Relaxed structures: F-43m ZnSe(111)A on P63/mmc InSe(0001)

4 cells of ZnSe(111)A on 4 of InSe(0001), with [1-10] along [11-20]; the film is strained by +0.9% and +0.9% in the plane and −0.4% along its normal. The learned potential PET-MAD placed the film on the substrate, for up to three pairs of terminations. DFT then relaxed up to 6 Å on each side of the interface, with the rest of the substrate held and the rest of the film rigid, and the same atoms of each slab alone.

The interface (24 In, 52 Se and 28 Zn atoms), relaxed in r2SCAN+rVV10:
104
Lattice="8.0513 0 0 -4.0256 6.9726 0 0 0 60.48" pbc="T T F"
Se 0.006 2.33 7.416
Se 4.032 2.33 7.416
Se -2.006 5.816 7.416
Se 2.019 5.816 7.416
In 2.019 1.17 8.686
In 6.044 1.17 8.686
In 0.006 4.656 8.686
In 4.032 4.656 8.686
In 2.013 1.162 11.484
In 6.038 1.162 11.484
In 0 4.648 11.484
In 4.026 4.648 11.484
Se 0 2.324 12.751
Se 4.026 2.324 12.751
Se -2.013 5.81 12.751
Se 2.013 5.81 12.751
Se 2.013 1.162 15.88
Se 6.038 1.162 15.88
Se 0 4.648 15.88
Se 4.026 4.648 15.88
In 0 2.324 17.148
In 4.026 2.324 17.148
In -2.013 5.81 17.148
In 2.013 5.81 17.148
In 0 2.324 19.939
In 4.026 2.324 19.939
In -2.013 5.81 19.939
In 2.013 5.81 19.939
Se 2.013 1.162 21.207
Se 6.038 1.162 21.207
Se 0 4.648 21.207
Se 4.026 4.648 21.207
Se 0 2.324 24.336
Se 4.026 2.324 24.336
Se -2.013 5.81 24.336
Se 2.013 5.81 24.336
In 2.012 1.164 25.6
In 6.035 1.164 25.6
In -0.002 4.649 25.594
In 4.024 4.649 25.599
In 2.045 1.181 28.384
In 5.996 1.182 28.385
In -0.004 4.646 28.381
In 4.021 4.604 28.384
Se -0.003 2.313 29.624
Se -2.022 5.811 29.623
Se 2.016 5.811 29.624
Se 4.022 2.322 29.699
Zn -0.007 2.155 32.553
Zn -2.141 5.867 32.553
Zn 2.14 5.875 32.553
Se 2.162 1.232 32.757
Se 5.869 1.243 32.756
Se 4.025 4.459 32.757
Se -0.001 4.632 32.8
Zn 2.02 1.147 35.203
Zn 6.032 1.149 35.201
Zn 4.028 4.623 35.203
Zn 0.002 4.63 35.283
Se 2.018 3.466 36.036
Se 6.034 3.467 36.036
Se 0 6.96 36.036
Se 4.024 6.956 36.019
Zn 2.022 3.466 38.475
Zn 6.048 3.466 38.475
Zn 0.009 6.952 38.475
Zn 4.035 6.952 38.475
Se 0.009 2.304 39.273
Se 4.035 2.304 39.273
Se -2.004 5.79 39.273
Se 2.022 5.79 39.273
Zn 0.009 2.304 41.72
Zn 4.035 2.304 41.72
Zn -2.004 5.79 41.72
Zn 2.022 5.79 41.72
Se 2.022 1.142 42.518
Se 6.048 1.142 42.518
Se 0.009 4.628 42.518
Se 4.035 4.628 42.518
Zn 2.022 1.142 44.965
Zn 6.048 1.142 44.965
Zn 0.009 4.628 44.965
Zn 4.035 4.628 44.965
Se 2.022 3.466 45.763
Se 6.048 3.466 45.763
Se 0.009 6.952 45.763
Se 4.035 6.952 45.763
Zn 2.022 3.466 48.21
Zn 6.048 3.466 48.21
Zn 0.009 6.952 48.21
Zn 4.035 6.952 48.21
Se 0.01 2.308 48.96
Se -2 5.788 48.961
Se 2.019 5.787 48.958
Se 4.032 2.303 49.102
Zn 0.011 2.47 51.387
Zn -1.856 5.71 51.389
Zn 1.886 5.706 51.384
Zn 4.016 2.299 51.586
Se 1.954 1.102 52.316
Se 6.102 1.116 52.287
Se 4.042 4.693 52.299
Se 0.015 4.627 52.417
Zn 4.016 6.949 53.067

The strained slab of F-43m ZnSe(111)A alone (28 Se and 28 Zn atoms), relaxed in r2SCAN+rVV10:
56
Lattice="8.0513 0 0 -4.0256 6.9726 0 0 0 33.6" pbc="T T F"
Zn -0.003 2.15 6.606
Zn -2.155 5.879 6.608
Zn 2.154 5.882 6.607
Se 2.169 1.24 6.674
Se 5.876 1.243 6.671
Se 4.024 4.451 6.67
Se 0 4.637 6.713
Zn 2.027 1.154 9.122
Zn 6.035 1.153 9.12
Zn 4.031 4.622 9.12
Zn 0.006 4.635 9.203
Se 4.031 6.957 9.947
Se 2.021 3.47 9.963
Se 6.04 3.469 9.963
Se 0.005 6.963 9.963
Zn -2.004 3.469 12.401
Zn 2.022 3.469 12.401
Zn 0.009 6.955 12.401
Zn 4.035 6.955 12.401
Se 0.009 2.307 13.2
Se 4.035 2.307 13.2
Se -2.004 5.793 13.2
Se 2.022 5.793 13.2
Zn 0.009 2.307 15.646
Zn 4.035 2.307 15.646
Zn -2.004 5.793 15.646
Zn 2.022 5.793 15.646
Se 2.022 1.145 16.445
Se 6.048 1.145 16.445
Se 0.009 4.631 16.445
Se 4.035 4.631 16.445
Zn 2.022 1.145 18.892
Zn 6.048 1.145 18.892
Zn 0.009 4.631 18.892
Zn 4.035 4.631 18.892
Se 2.022 3.469 19.69
Se 6.048 3.469 19.69
Se 0.009 6.955 19.69
Se 4.035 6.955 19.69
Zn -2.004 3.469 22.137
Zn 2.022 3.469 22.137
Zn 0.009 6.955 22.137
Zn 4.035 6.955 22.137
Se 0.01 2.311 22.886
Se -2 5.791 22.888
Se 2.019 5.79 22.884
Se 4.032 2.306 23.029
Zn 0.011 2.473 25.313
Zn -1.857 5.713 25.315
Zn 1.886 5.709 25.31
Zn 4.016 2.303 25.512
Se 1.954 1.105 26.242
Se 6.102 1.119 26.214
Se 4.042 4.697 26.225
Se 0.015 4.63 26.344
Zn 4.016 6.952 26.993

The interface (24 In, 52 Se and 28 Zn atoms), relaxed in r2SCAN+rVV10:
104
Lattice="8.0513 0 0 -4.0256 6.9726 0 0 0 60.48" pbc="T T F"
Se 0.006 2.33 6.829
Se 4.032 2.33 6.829
Se -2.006 5.816 6.829
Se 2.019 5.816 6.829
In 2.019 1.17 8.098
In 6.044 1.17 8.098
In 0.006 4.656 8.098
In 4.032 4.656 8.098
In 2.013 1.162 10.896
In 6.038 1.162 10.896
In 0 4.648 10.896
In 4.026 4.648 10.896
Se 0 2.324 12.163
Se 4.026 2.324 12.163
Se -2.013 5.81 12.163
Se 2.013 5.81 12.163
Se 2.013 1.162 15.292
Se 6.038 1.162 15.292
Se 0 4.648 15.292
Se 4.026 4.648 15.292
In 0 2.324 16.56
In 4.026 2.324 16.56
In -2.013 5.81 16.56
In 2.013 5.81 16.56
In 0 2.324 19.351
In 4.026 2.324 19.351
In -2.013 5.81 19.351
In 2.013 5.81 19.351
Se 2.013 1.162 20.619
Se 6.038 1.162 20.619
Se 0 4.648 20.619
Se 4.026 4.648 20.619
Se 0 2.324 23.748
Se 4.026 2.324 23.748
Se -2.013 5.81 23.748
Se 2.013 5.81 23.748
In 2.011 1.163 24.977
In 6.036 1.161 25.023
In -0.001 4.65 25.023
In 4.022 4.65 25.022
In 2.009 1.158 27.719
In 6.033 1.16 27.824
In -0.005 4.646 27.824
In 4.018 4.648 27.822
Se 0.04 2.296 29.044
Se 3.979 2.298 29.043
Se -2.017 5.854 29.046
Se 2.008 5.808 29.112
Se 6.012 3.48 31.582
Zn -0.25 2.444 33.049
Zn 4.222 2.443 33.051
Zn -2.038 5.547 33.052
Se 1.983 1.155 33.572
Zn 1.991 5.798 33.95
Se 6.009 1.141 34.168
Se -0.018 4.647 34.17
Se 3.995 4.642 34.179
Zn 1.99 1.149 36.227
Zn 6.014 1.141 36.586
Zn -0.017 4.64 36.587
Zn 3.994 4.64 36.593
Se 1.987 3.475 37.3
Se 6.013 3.475 37.3
Se -0.026 6.961 37.3
Se 4 6.961 37.3
Zn 1.987 3.475 39.747
Zn 6.013 3.475 39.747
Zn -0.026 6.961 39.747
Zn 4 6.961 39.747
Se -0.026 2.313 40.545
Se 4 2.313 40.545
Se -2.038 5.799 40.545
Se 1.987 5.799 40.545
Zn -0.026 2.313 42.992
Zn 4 2.313 42.992
Zn -2.038 5.799 42.992
Zn 1.987 5.799 42.992
Se 1.987 1.151 43.79
Se 6.013 1.151 43.79
Se -0.026 4.637 43.79
Se 4 4.637 43.79
Zn 1.987 1.151 46.237
Zn 6.013 1.151 46.237
Zn -0.026 4.637 46.237
Zn 4 4.637 46.237
Se 1.987 3.475 47.035
Se 6.013 3.475 47.035
Se -0.026 6.961 47.035
Se 4 6.961 47.035
Zn 4.001 0.011 49.485
Zn 2.008 3.467 49.484
Zn 5.998 3.469 49.484
Zn 4.001 6.964 49.473
Se -0.023 2.332 50.286
Se 4.004 2.315 50.258
Se -2.023 5.794 50.287
Se 1.974 5.792 50.286
Zn -0.018 1.816 52.662
Zn 4.008 2.321 52.714
Zn -2.462 6.051 52.664
Zn 2.427 6.053 52.662
Se 2.032 1.174 53.67
Se 5.984 1.175 53.671
Se 4.008 4.604 53.675

The strained slab of F-43m ZnSe(111)A alone (28 Se and 28 Zn atoms), relaxed in r2SCAN+rVV10:
56
Lattice="8.0513 0 0 -4.0256 6.9726 0 0 0 35.84" pbc="T T F"
Se 6.01 3.483 6.853
Zn -0.274 2.455 8.369
Zn 4.238 2.456 8.368
Zn -2.041 5.528 8.373
Se 1.981 1.152 8.913
Zn 1.983 5.801 9.273
Se 6.007 1.142 9.491
Se -0.019 4.644 9.493
Se 3.986 4.644 9.49
Zn 1.985 1.148 11.541
Zn 6.012 1.142 11.909
Zn -0.021 4.638 11.911
Zn 3.993 4.638 11.909
Se 1.986 3.472 12.611
Se 6.011 3.472 12.611
Se -0.027 6.958 12.611
Se 3.998 6.958 12.611
Zn 1.986 3.472 15.058
Zn 6.011 3.472 15.058
Zn -0.027 6.959 15.058
Zn 3.998 6.959 15.058
Se -0.027 2.31 15.856
Se 3.998 2.31 15.856
Se -2.04 5.796 15.856
Se 1.986 5.796 15.856
Zn -0.027 2.31 18.303
Zn 3.998 2.31 18.303
Zn -2.04 5.796 18.303
Zn 1.986 5.796 18.303
Se 1.986 1.148 19.101
Se 6.011 1.148 19.101
Se -0.027 4.634 19.101
Se 3.998 4.634 19.101
Zn 1.986 1.148 21.548
Zn 6.011 1.148 21.548
Zn -0.027 4.634 21.548
Zn 3.998 4.634 21.548
Se 1.986 3.472 22.346
Se 6.011 3.472 22.346
Se -0.027 6.958 22.346
Se 3.998 6.958 22.346
Zn 3.999 0.008 24.796
Zn 2.006 3.464 24.795
Zn 5.997 3.467 24.796
Zn 3.999 6.961 24.784
Se -0.025 2.329 25.597
Se 4.003 2.312 25.57
Se -2.025 5.791 25.598
Se 1.972 5.79 25.598
Zn -0.02 1.813 27.973
Zn 4.006 2.319 28.025
Zn -2.464 6.049 27.976
Zn 2.425 6.05 27.973
Se 2.03 1.171 28.981
Se 5.983 1.172 28.982
Se 4.006 4.602 28.987
